Relaxed structures from a DFT study of the ligand transfer F* + Zn(CH3)2 → CH3* + ZnF(CH3), which hands CH3 to a top Al atom (originally bonded to 3 O and 3 F) on fluorinated α-Al2O3(0001), with 15.3 F per nm²

They can include metastable forms and reference structures, such as a clean host or a free molecule. Learned potentials proposed many of the starting structures, and made any amorphous part.

A slab (Al42C2F42H6O42Zn), relaxed in r2SCAN+rVV10 with the first 28 atoms held:
135
Lattice="12.5758 0 0 -6.2879 10.891 0 0 0 22.5" pbc="T T F"
F 10.91 0.639 6
F 1.387 1.123 6
F 3.873 1.349 6
F 6.419 2.195 6
F 9.472 2.679 6
F -0.618 2.905 6
F 1.928 3.751 6
F 4.981 4.235 6
F 7.466 4.461 6
F -2.563 5.307 6
F 0.489 5.791 6
F 2.975 6.017 6
F 5.521 6.863 6
F -4.002 7.347 6
F -1.516 7.573 6
F 1.03 8.419 6
F 4.082 8.903 6
F 6.568 9.129 6
F -3.462 9.975 6
F -0.409 10.459 6
F 2.077 10.684 6
Al 5.391 1.038 6.824
Al 0.899 2.593 6.824
Al 8.984 4.149 6.824
Al 4.492 5.705 6.824
Al 0.001 7.261 6.824
Al -4.491 8.817 6.824
Al 3.594 10.373 6.824
Al 2.696 0.519 7.153
Al 10.78 2.075 7.153
Al 6.289 3.63 7.153
Al 1.797 5.186 7.153
Al -2.694 6.742 7.153
Al 5.39 8.298 7.152
Al 0.899 9.854 7.153
O 4.28 0.076 8.066
O 6.778 0.556 8.066
O 9.604 0.924 8.066
O -0.212 1.632 8.066
O 2.287 2.112 8.066
O 5.113 2.48 8.066
O 7.873 3.188 8.066
O 10.371 3.668 8.066
O 0.622 4.036 8.066
O 3.381 4.744 8.066
O 5.88 5.224 8.066
O 8.707 5.592 8.065
O -1.11 6.3 8.066
O 1.389 6.779 8.066
O 4.215 7.147 8.065
O 6.975 7.855 8.066
O -3.103 8.335 8.066
O -0.276 8.703 8.066
O 2.483 9.412 8.065
O 4.982 9.892 8.065
O -4.767 10.259 8.065
Al 0.001 0 8.881
Al 8.085 1.556 8.882
Al 3.594 3.111 8.881
Al -0.897 4.668 8.882
Al 7.188 6.223 8.881
Al 2.695 7.78 8.88
Al -1.796 9.335 8.881
Al 5.391 1.037 9.426
Al 0.899 2.593 9.426
Al 8.984 4.149 9.426
Al 4.491 5.704 9.425
Al 0.001 7.261 9.426
Al -4.49 8.817 9.425
Al 3.593 10.374 9.424
O 8.362 0.113 10.242
O 11.188 0.483 10.242
O 1.113 0.961 10.242
O 3.87 1.668 10.241
O 6.698 2.038 10.241
O 9.197 2.517 10.242
O -0.621 3.226 10.242
O 2.206 3.594 10.243
O 4.705 4.072 10.24
O 7.464 4.781 10.241
O -2.286 5.151 10.242
O 0.214 5.629 10.243
O 2.973 6.336 10.242
O 5.798 6.706 10.24
O 8.298 7.185 10.243
O -1.52 7.892 10.242
O 1.307 8.262 10.242
O 3.806 8.74 10.238
O 6.565 9.449 10.239
O -3.183 9.817 10.241
O -0.684 10.296 10.242
Al 2.696 0.519 11.161
Al 10.78 2.075 11.164
Al 6.288 3.63 11.162
Al 1.798 5.186 11.164
Al -2.694 6.742 11.163
Al 5.389 8.298 11.15
Al 0.899 9.854 11.163
Al 0 0.002 11.479
Al 8.086 1.557 11.477
Al 3.594 3.111 11.477
Al -0.897 4.668 11.478
Al 7.186 6.223 11.478
Al 2.695 7.779 11.475
Al -1.795 9.335 11.476
F 7.057 0.401 12.311
F 9.6 1.241 12.311
F -0.484 1.472 12.307
F 2.565 1.955 12.31
F 5.109 2.796 12.309
F 7.6 3.026 12.31
F -1.927 3.513 12.31
F 0.618 4.356 12.311
F 3.11 4.581 12.311
F 6.153 5.068 12.303
F 8.7 5.912 12.313
F -1.384 6.137 12.311
F 1.668 6.625 12.312
F 4.212 7.469 12.31
F 6.702 7.7 12.305
F -2.826 8.181 12.312
F -0.28 9.022 12.311
F 2.212 9.248 12.31
F 5.253 9.732 12.3
F -4.772 10.572 12.308
F -2.281 10.803 12.31
H 5.261 6.194 14.689
H 0.439 0.02 14.776
H 4.963 10.818 14.834
H 7.004 6.258 14.965
C 6.039 6.63 15.32
Zn 5.973 8.544 15.277
C 5.883 10.459 15.303
H 5.896 6.25 16.334
H 5.9 10.837 16.328

A slab (Al42CF41H3O42), relaxed in r2SCAN+rVV10 with the first 28 atoms held:
129
Lattice="12.5758 0 0 -6.2879 10.891 0 0 0 22.5" pbc="T T F"
F 10.91 0.639 6
F 1.387 1.123 6
F 3.873 1.349 6
F 6.419 2.195 6
F 9.472 2.679 6
F -0.618 2.905 6
F 1.928 3.751 6
F 4.981 4.235 6
F 7.466 4.461 6
F -2.563 5.307 6
F 0.489 5.791 6
F 2.975 6.017 6
F 5.521 6.863 6
F -4.002 7.347 6
F -1.516 7.573 6
F 1.03 8.419 6
F 4.082 8.903 6
F 6.568 9.129 6
F -3.462 9.975 6
F -0.409 10.459 6
F 2.077 10.684 6
Al 5.391 1.038 6.824
Al 0.899 2.593 6.824
Al 8.984 4.149 6.824
Al 4.492 5.705 6.824
Al 0.001 7.261 6.824
Al -4.491 8.817 6.824
Al 3.594 10.373 6.824
Al 6.29 3.635 7.148
Al 1.801 5.189 7.145
Al -2.7 6.742 7.148
Al 0.898 9.851 7.146
Al 2.67 0.51 7.16
Al 10.799 2.056 7.162
Al 5.396 8.32 7.166
O 9.571 0.93 8.038
O 2.314 2.135 8.043
O 6.981 7.827 8.041
O 4.28 0.079 8.072
O 6.77 0.549 8.073
O -0.201 1.637 8.088
O 5.127 2.484 8.065
O 7.875 3.187 8.078
O 10.371 3.659 8.083
O 0.633 4.052 8.056
O 3.387 4.756 8.064
O 5.881 5.217 8.07
O 8.71 5.58 8.07
O -1.112 6.303 8.069
O 1.385 6.785 8.07
O 4.216 7.149 8.073
O -3.099 8.321 8.06
O -0.282 8.708 8.075
O 2.464 9.41 8.07
O 4.967 9.895 8.086
O -4.774 10.25 8.081
Al 8.082 1.548 8.857
Al 3.61 3.132 8.863
Al -0.884 4.671 8.862
Al 7.187 6.219 8.877
Al 2.698 7.781 8.876
Al -1.816 9.33 8.868
Al 6.282 10.878 9.133
Al 5.4 1.038 9.407
Al 0.936 2.58 9.387
Al 8.982 4.143 9.429
Al 4.497 5.719 9.43
Al -0.008 7.268 9.429
Al -4.531 8.807 9.403
Al 3.587 10.372 9.399
O 11.09 0.505 10.191
O 1.155 1.005 10.207
O 3.898 1.689 10.222
O 6.698 2.043 10.242
O -0.568 3.252 10.217
O 2.219 3.609 10.233
O -2.286 5.137 10.249
O 2.966 6.34 10.244
O 8.3 7.169 10.236
O 6.577 9.383 10.218
O -3.209 9.812 10.218
O 8.338 0.105 10.257
O 9.212 2.493 10.288
O 4.707 4.083 10.252
O 7.465 4.768 10.254
O 0.208 5.641 10.253
O 5.799 6.706 10.251
O -1.531 7.895 10.255
O 1.288 8.266 10.268
O 3.789 8.752 10.254
O -0.72 10.316 10.276
Al 2.667 0.571 10.968
Al 10.903 2.06 10.969
Al 5.426 8.386 11.128
Al 6.285 3.639 11.165
Al 1.793 5.188 11.156
Al -2.712 6.73 11.156
Al 0.865 9.844 11.168
Al 8.06 1.544 11.441
Al 3.579 3.109 11.47
Al -0.906 4.665 11.468
Al 7.164 6.247 11.473
Al 2.709 7.777 11.469
Al -1.859 9.342 11.471
F -1.921 3.427 12.248
F 7.052 0.405 12.328
F 2.522 1.912 12.258
F 5.095 2.791 12.313
F 7.609 2.986 12.33
F 0.602 4.353 12.317
F 3.088 4.559 12.329
F 6.168 5.063 12.327
F 8.676 5.912 12.317
F -1.414 6.107 12.331
F 1.681 6.623 12.321
F 4.225 7.482 12.3
F 6.689 7.725 12.323
F -2.853 8.161 12.314
F -0.346 9.073 12.345
F 2.195 9.244 12.341
F -2.574 10.736 12.32
F -0.615 1.419 12.438
F 5.095 9.74 12.441
F 9.556 1.054 12.467
Al 10.975 0.274 13.281
C 10.848 0.21 15.184
H 9.867 0.544 15.53
H 4.716 10.089 15.563
H 11.593 0.856 15.653
